Relaxed structures: Fm-3m Pt(100) on 6H SiC(10-10)

12 cells of Pt(100) on 2 of SiC(10-10), with [01-3] along [1-210]; the film is strained by +4.3% and −4.3% in the plane and +0.5% along its normal. The learned potential PET-MAD placed the film on the substrate, for up to three pairs of terminations. DFT then relaxed up to 6 Å on each side of the interface, with the rest of the substrate held and the rest of the film rigid, and the same atoms of each slab alone.

The strained slab of Fm-3m Pt(100) alone (Pt72), relaxed in r2SCAN+rVV10:
72
Lattice="6.1485 0 0 0 15.0858 0 0 0 23.04" pbc="T T F"
Pt 5.662 0.156 6.67
Pt 3.099 1.414 6.669
Pt 0.539 2.671 6.669
Pt 4.124 3.928 6.67
Pt 1.563 5.185 6.67
Pt 5.149 6.442 6.67
Pt 2.587 7.699 6.67
Pt 0.025 8.957 6.669
Pt 3.612 10.214 6.669
Pt 1.049 11.471 6.669
Pt 4.637 12.728 6.669
Pt 2.075 13.985 6.669
Pt 1.309 0.776 8.587
Pt 4.896 2.034 8.586
Pt 2.334 3.291 8.587
Pt 5.921 4.548 8.586
Pt 3.359 5.805 8.587
Pt 0.797 7.062 8.586
Pt 4.383 8.32 8.587
Pt 1.821 9.577 8.586
Pt 5.408 10.834 8.586
Pt 2.846 12.091 8.586
Pt 0.285 13.348 8.587
Pt 3.871 14.605 8.586
Pt 5.669 0.134 10.538
Pt 3.107 1.391 10.538
Pt 0.545 2.648 10.538
Pt 4.132 3.905 10.538
Pt 1.57 5.163 10.538
Pt 5.157 6.42 10.538
Pt 2.595 7.677 10.538
Pt 0.033 8.934 10.538
Pt 3.619 10.191 10.538
Pt 1.058 11.448 10.538
Pt 4.644 12.706 10.538
Pt 2.083 13.963 10.538
Pt 1.317 0.753 12.502
Pt 4.904 2.01 12.502
Pt 2.342 3.267 12.502
Pt 5.928 4.524 12.502
Pt 3.367 5.782 12.502
Pt 0.805 7.039 12.502
Pt 4.391 8.296 12.502
Pt 1.829 9.553 12.502
Pt 5.416 10.81 12.502
Pt 2.854 12.067 12.502
Pt 0.292 13.325 12.502
Pt 3.879 14.582 12.502
Pt 5.674 0.124 14.469
Pt 3.112 1.381 14.469
Pt 0.551 2.639 14.469
Pt 4.137 3.896 14.469
Pt 1.575 5.153 14.469
Pt 5.162 6.41 14.469
Pt 2.6 7.667 14.469
Pt 0.038 8.924 14.469
Pt 3.625 10.181 14.469
Pt 1.063 11.439 14.469
Pt 4.65 12.696 14.469
Pt 2.088 13.953 14.469
Pt 1.32 0.755 16.391
Pt 4.906 2.012 16.391
Pt 2.344 3.27 16.391
Pt 5.931 4.527 16.391
Pt 3.369 5.784 16.391
Pt 0.807 7.041 16.391
Pt 4.394 8.298 16.391
Pt 1.832 9.555 16.391
Pt 5.419 10.812 16.391
Pt 2.857 12.07 16.391
Pt 0.295 13.327 16.391
Pt 3.881 14.584 16.391

The interface (C84Pt72Si84), relaxed in r2SCAN+rVV10:
240
Lattice="6.1485 0 0 0 15.0858 0 0 0 43.2" pbc="T T F"
Si 1.538 5.045 7.008
Si 4.612 5.045 7.008
C 1.537 11.921 7.031
C 4.611 11.921 7.031
C 1.533 6.829 7.148
C 4.607 6.829 7.148
Si 1.532 10.199 7.277
Si 4.606 10.199 7.277
Si 3.07 7.479 7.83
Si 6.144 7.479 7.83
C 3.069 9.378 7.864
C 6.144 9.378 7.864
C 0.001 1.846 8.043
C 3.075 1.846 8.043
Si 3.073 0.132 8.168
Si 6.147 0.132 8.168
Si 1.537 2.516 8.742
Si 4.612 2.516 8.742
Si 1.536 12.536 8.74
Si 4.611 12.536 8.74
C 1.538 4.379 8.811
C 4.613 4.379 8.811
C 1.537 14.413 8.77
C 4.611 14.413 8.77
Si 0.001 5.031 9.676
Si 3.075 5.031 9.676
C 3.073 6.912 9.688
C 6.147 6.912 9.688
Si 3.073 10.065 9.703
Si 6.147 10.065 9.703
C 3.073 11.944 9.681
C 6.148 11.944 9.681
Si 1.537 0.032 10.6
Si 4.611 0.032 10.6
C 1.537 1.903 10.59
C 4.611 1.903 10.59
Si 1.535 7.527 10.558
Si 4.609 7.527 10.558
C 1.536 9.428 10.561
C 4.61 9.428 10.561
C 0 14.45 11.45
C 3.074 14.45 11.45
Si -0.001 2.523 11.453
Si 3.074 2.523 11.453
C 0.001 4.409 11.46
C 3.075 4.409 11.46
Si 0 12.567 11.451
Si 3.074 12.567 11.451
Si 1.537 5.031 12.343
Si 4.611 5.031 12.343
C 1.537 6.916 12.343
C 4.611 6.916 12.343
Si 1.537 10.062 12.343
Si 4.611 10.062 12.343
C 1.537 11.948 12.343
C 4.611 11.948 12.343
Si 0 0.004 13.23
Si 3.074 0.004 13.23
C 0 1.895 13.23
C 3.074 1.895 13.23
Si 0 7.547 13.23
Si 3.074 7.547 13.23
C 0 9.438 13.23
C 3.074 9.438 13.23
Si 1.537 2.519 14.118
Si 4.611 2.519 14.118
C 1.537 4.405 14.118
C 4.611 4.405 14.118
Si 1.537 12.574 14.118
Si 4.611 12.574 14.118
C 1.537 14.459 14.118
C 4.611 14.459 14.118
Si 0 5.031 15.005
Si 3.074 5.031 15.005
C 0 6.916 15.005
C 3.074 6.916 15.005
Si 0 10.062 15.005
Si 3.074 10.062 15.005
C 0 11.948 15.005
C 3.074 11.948 15.005
Si 1.537 0.004 15.893
Si 4.611 0.004 15.893
C 1.537 1.895 15.893
C 4.611 1.895 15.893
Si 1.537 7.547 15.893
Si 4.611 7.547 15.893
C 1.537 9.438 15.893
C 4.611 9.438 15.893
Si 0 2.519 16.78
Si 3.074 2.519 16.78
C 0 4.405 16.78
C 3.074 4.405 16.78
Si 0 12.574 16.78
Si 3.074 12.574 16.78
C 0 14.459 16.78
C 3.074 14.459 16.78
Si 1.537 5.031 17.668
Si 4.611 5.031 17.668
C 1.537 6.916 17.668
C 4.611 6.916 17.668
Si 1.537 10.062 17.668
Si 4.611 10.062 17.668
C 1.537 11.948 17.668
C 4.611 11.948 17.668
Si 0 0.004 18.555
Si 3.074 0.004 18.555
C 0 1.895 18.555
C 3.074 1.895 18.555
Si 0 7.547 18.555
Si 3.074 7.547 18.555
C 0 9.438 18.555
C 3.074 9.438 18.555
Si 1.537 2.519 19.443
Si 4.611 2.519 19.443
C 1.537 4.405 19.443
C 4.611 4.405 19.443
Si 1.537 12.574 19.443
Si 4.611 12.574 19.443
C 1.537 14.459 19.443
C 4.611 14.459 19.443
Si 3.068 10.05 20.345
C 0.007 11.937 20.326
C 3.074 11.937 20.315
Si 0 5.041 20.351
Si 3.074 5.04 20.35
C 0.01 6.922 20.35
C 3.086 6.921 20.359
Si 6.141 10.05 20.35
Si 1.534 0.008 21.198
Si 4.608 0.006 21.202
C 1.533 1.904 21.199
C 4.608 1.899 21.187
C 1.53 9.435 21.247
Si 1.546 7.542 21.266
Si 4.631 7.555 21.264
C 4.598 9.435 21.252
Si 3.077 2.531 22.061
Si 6.136 2.538 22.055
Si 0.019 12.569 22.087
Si 3.09 12.582 22.068
C 0.002 14.448 22.065
C 3.064 14.45 22.064
C 3.072 4.421 22.151
C 6.139 4.416 22.153
C 4.615 11.928 22.933
Si 4.607 5.078 23.05
Si 1.528 10.07 23.041
C 1.58 11.961 22.986
Si 1.531 5.03 23.086
C 1.549 6.909 23.07
C 4.676 6.949 23.076
Si 4.578 10.059 23.058
Si 6.128 -0.001 23.825
C 3.071 1.83 23.775
C 6.08 1.861 23.773
Si 3.073 15.04 23.849
C 3.029 9.391 23.911
C 6.126 9.542 23.921
Si 3.099 7.516 23.989
Si 0.053 7.651 24.038
C 4.625 14.371 24.602
Si 1.495 2.341 24.665
Si 4.555 2.527 24.67
Si 4.74 12.524 24.672
C 1.42 4.191 24.787
Si 1.683 12.485 24.776
C 1.501 14.506 24.759
C 4.509 4.485 24.869
Pt 6.136 10.857 25.744
Pt 3.616 6.221 25.977
Pt 2.491 9.591 25.958
Pt 6.129 4.735 26.1
Pt 1.101 7.22 26.158
Pt 2.854 3.712 26.264
Pt 4.902 8.49 26.324
Pt 3.342 12.045 26.372
Pt 1.765 0.878 26.467
Pt 0.598 13.442 26.592
Pt 4.312 14.736 26.594
Pt 5.393 2.102 26.749
Pt 1.908 5.363 28.25
Pt 3.03 7.785 28.196
Pt 0.552 9.046 28.225
Pt 5.548 6.542 28.259
Pt 4.115 10.247 28.316
Pt 1.522 11.468 28.332
Pt 1.15 2.812 28.392
Pt 4.519 4.083 28.377
Pt 3.528 1.485 28.509
Pt 5.106 12.714 28.457
Pt 2.549 13.992 28.488
Pt 0.013 0.201 28.558
Pt 0.243 4.646 30.308
Pt 3.808 5.888 30.291
Pt 1.27 7.121 30.287
Pt 4.864 8.343 30.295
Pt 2.304 9.576 30.29
Pt 5.908 10.813 30.331
Pt 1.796 0.829 30.416
Pt 5.399 2.13 30.358
Pt 2.814 3.388 30.386
Pt 3.343 12.059 30.356
Pt 0.786 13.336 30.397
Pt 4.347 14.631 30.41
Pt 0.007 0.171 32.304
Pt 3.594 1.428 32.304
Pt 1.032 2.685 32.304
Pt 4.619 3.942 32.304
Pt 2.057 5.199 32.304
Pt 5.643 6.456 32.304
Pt 3.081 7.713 32.304
Pt 0.519 8.971 32.304
Pt 4.106 10.228 32.304
Pt 1.544 11.485 32.304
Pt 5.131 12.742 32.304
Pt 2.569 13.999 32.304
Pt 1.802 0.799 34.271
Pt 5.389 2.056 34.271
Pt 2.827 3.313 34.271
Pt 0.265 4.57 34.271
Pt 3.852 5.827 34.271
Pt 1.29 7.085 34.271
Pt 4.877 8.342 34.271
Pt 2.315 9.599 34.271
Pt 5.902 10.856 34.271
Pt 3.34 12.113 34.271
Pt 0.778 13.37 34.271
Pt 4.364 14.627 34.271
Pt 0.01 0.173 36.193
Pt 3.596 1.43 36.193
Pt 1.034 2.687 36.193
Pt 4.621 3.944 36.193
Pt 2.059 5.201 36.193
Pt 5.646 6.458 36.193
Pt 3.084 7.716 36.193
Pt 0.522 8.973 36.193
Pt 4.109 10.23 36.193
Pt 1.547 11.487 36.193
Pt 5.133 12.744 36.193
Pt 2.571 14.001 36.193

The interface (C84Pt72Si84), relaxed in r2SCAN+rVV10:
240
Lattice="6.1485 0 0 0 15.0858 0 0 0 43.2" pbc="T T F"
Si 3.066 12.787 6.6
Si 6.14 12.787 6.6
C 1.531 11.799 7.175
C 4.605 11.799 7.175
Si 1.53 9.98 7.421
Si 4.604 9.98 7.421
C 1.536 5.955 7.921
C 4.61 5.955 7.921
C 3.067 9.108 7.893
C 6.142 9.108 7.893
Si 0.001 0.016 8.128
Si 3.075 0.016 8.128
C 3.073 1.814 8.127
C 6.147 1.814 8.127
Si 3.072 7.008 8.15
Si 6.146 7.008 8.15
Si 1.535 2.582 8.731
Si 4.609 2.582 8.731
C 1.535 4.7 8.843
C 4.61 4.7 8.843
Si 1.537 12.525 9.014
Si 4.611 12.525 9.014
C 1.538 14.396 8.955
C 4.612 14.396 8.955
Si 3.073 5.052 9.929
Si 6.147 5.052 9.929
Si 3.074 9.995 9.89
Si 6.148 9.995 9.89
C 0 11.881 9.854
C 3.074 11.881 9.854
C 0.001 6.914 10.007
C 3.075 6.914 10.007
Si 1.538 0.061 10.727
Si 4.612 0.061 10.727
C 1.538 1.963 10.682
C 4.612 1.963 10.682
C 1.537 9.413 10.743
C 4.611 9.413 10.743
Si 1.537 7.526 10.803
Si 4.611 7.526 10.803
Si 0 2.513 11.609
Si 3.074 2.513 11.609
C 0.001 14.475 11.617
C 3.075 14.475 11.617
C 0 4.388 11.663
C 3.074 4.388 11.663
Si 0 12.585 11.655
Si 3.074 12.585 11.655
Si 1.537 5.031 12.538
Si 4.611 5.031 12.538
C 1.537 6.916 12.538
C 4.611 6.916 12.538
Si 1.537 10.062 12.538
Si 4.611 10.062 12.538
C 1.537 11.948 12.538
C 4.611 11.948 12.538
Si 0 0.004 13.425
Si 3.074 0.004 13.425
C 0 1.895 13.425
C 3.074 1.895 13.425
Si 0 7.547 13.425
Si 3.074 7.547 13.425
C 0 9.438 13.425
C 3.074 9.438 13.425
Si 1.537 2.519 14.312
Si 4.611 2.519 14.312
C 1.537 4.405 14.312
C 4.611 4.405 14.312
Si 1.537 12.574 14.312
Si 4.611 12.574 14.312
C 1.537 14.459 14.312
C 4.611 14.459 14.312
Si 0 5.031 15.2
Si 3.074 5.031 15.2
C 0 6.916 15.2
C 3.074 6.916 15.2
Si 0 10.062 15.2
Si 3.074 10.062 15.2
C 0 11.948 15.2
C 3.074 11.948 15.2
Si 1.537 0.004 16.087
Si 4.611 0.004 16.087
C 1.537 1.895 16.087
C 4.611 1.895 16.087
Si 1.537 7.547 16.087
Si 4.611 7.547 16.087
C 1.537 9.438 16.087
C 4.611 9.438 16.087
Si 0 2.519 16.975
Si 3.074 2.519 16.975
C 0 4.405 16.975
C 3.074 4.405 16.975
Si 0 12.574 16.975
Si 3.074 12.574 16.975
C 0 14.459 16.975
C 3.074 14.459 16.975
Si 1.537 5.031 17.862
Si 4.611 5.031 17.862
C 1.537 6.916 17.862
C 4.611 6.916 17.862
Si 1.537 10.062 17.862
Si 4.611 10.062 17.862
C 1.537 11.948 17.862
C 4.611 11.948 17.862
Si 0 0.004 18.75
Si 3.074 0.004 18.75
C 0 1.895 18.75
C 3.074 1.895 18.75
Si 0 7.547 18.75
Si 3.074 7.547 18.75
C 0 9.438 18.75
C 3.074 9.438 18.75
Si 1.537 2.519 19.637
Si 4.611 2.519 19.637
C 1.537 4.405 19.637
C 4.611 4.405 19.637
Si 1.537 12.574 19.637
Si 4.611 12.574 19.637
C 1.537 14.459 19.637
C 4.611 14.459 19.637
Si 3.079 5.038 20.508
Si 6.146 5.037 20.51
C 0.003 6.931 20.544
C 3.067 6.931 20.54
C 3.074 11.943 20.534
C 6.145 11.944 20.54
Si 3.062 10.069 20.565
Si 6.143 10.069 20.566
Si 4.633 0 21.384
C 1.538 1.866 21.39
C 4.615 1.88 21.389
Si 4.607 7.557 21.445
C 4.599 9.44 21.446
Si 1.562 15.059 21.406
Si 1.536 7.602 21.457
C 1.524 9.52 21.521
C 3.139 14.438 22.235
C 6.145 14.442 22.224
Si 0.002 2.458 22.279
Si 3.074 2.461 22.264
C 3.096 4.36 22.256
C 6.143 4.363 22.261
Si 3.101 12.583 22.326
Si 6.133 12.588 22.336
Si 1.548 5.01 23.069
Si 4.619 5 23.133
C 1.548 6.884 23.191
C 4.605 6.881 23.239
C 4.608 11.933 23.244
Si 4.59 10.075 23.26
Si 1.515 10.236 23.44
C 1.545 12.267 23.358
C 0.015 1.69 24.035
C 3.042 1.687 24.014
Si 0.102 14.829 24.044
Si 0.022 7.53 24.106
Si 3.052 7.571 24.128
C 6.114 9.404 24.091
C 3.052 9.452 24.114
Si 3.117 14.832 24.072
C 1.609 13.629 24.41
C 1.584 4.246 24.724
Si 4.586 2.253 24.903
Si 1.54 2.382 24.873
C 4.636 4.249 24.877
C 4.717 14.279 24.965
Pt 4.535 12.337 25.38
Si 3.068 4.971 25.646
Si 0.096 4.804 25.724
Pt 5.605 9.402 26.125
Pt 3.103 9.962 26.16
Pt 0.229 6.978 26.407
Pt 2.959 7.162 26.448
Pt 2.13 13.539 26.408
Pt 0.958 11.295 26.732
Pt 5.829 14.64 26.73
Pt 3.425 0.848 26.759
Pt 0.92 2.067 27.047
Pt 4.566 3.398 26.976
Pt 1.696 4.727 27.496
Pt 4.596 7.914 28.504
Pt 1.994 9.034 28.54
Pt 3.033 11.498 28.452
Pt 4.026 13.947 28.649
Pt 5.522 10.384 28.671
Pt 1.601 0.141 28.769
Pt 0.422 12.858 28.753
Pt 5.165 1.385 28.867
Pt 2.716 2.708 28.928
Pt 3.769 5.418 28.886
Pt 0.873 6.679 28.997
Pt 6.037 3.97 29.119
Pt 3.783 9.707 30.648
Pt 2.832 7.245 30.731
Pt 0.187 8.522 30.72
Pt 1.276 10.942 30.666
Pt 4.798 12.166 30.702
Pt 2.315 13.384 30.718
Pt 3.353 0.78 30.792
Pt 0.819 2.054 30.789
Pt 1.824 4.676 30.803
Pt 5.893 14.625 30.751
Pt 4.317 3.345 30.905
Pt 5.343 5.962 30.884
Pt 1.527 0.235 32.728
Pt 5.114 1.492 32.728
Pt 2.552 2.749 32.728
Pt 6.139 4.006 32.728
Pt 3.577 5.263 32.728
Pt 1.015 6.52 32.728
Pt 4.602 7.778 32.728
Pt 2.04 9.035 32.728
Pt 5.626 10.292 32.728
Pt 3.065 11.549 32.728
Pt 0.503 12.806 32.728
Pt 4.089 14.063 32.728
Pt 3.323 0.863 34.695
Pt 0.761 2.12 34.695
Pt 4.348 3.377 34.695
Pt 1.786 4.634 34.695
Pt 5.372 5.892 34.695
Pt 2.81 7.149 34.695
Pt 0.249 8.406 34.695
Pt 3.835 9.663 34.695
Pt 1.273 10.92 34.695
Pt 4.86 12.177 34.695
Pt 2.298 13.434 34.695
Pt 5.885 14.692 34.695
Pt 1.53 0.237 36.617
Pt 5.117 1.494 36.617
Pt 2.555 2.751 36.617
Pt 6.141 4.008 36.617
Pt 3.579 5.265 36.617
Pt 1.018 6.523 36.617
Pt 4.604 7.78 36.617
Pt 2.042 9.037 36.617
Pt 5.629 10.294 36.617
Pt 3.067 11.551 36.617
Pt 0.505 12.808 36.617
Pt 4.092 14.066 36.617
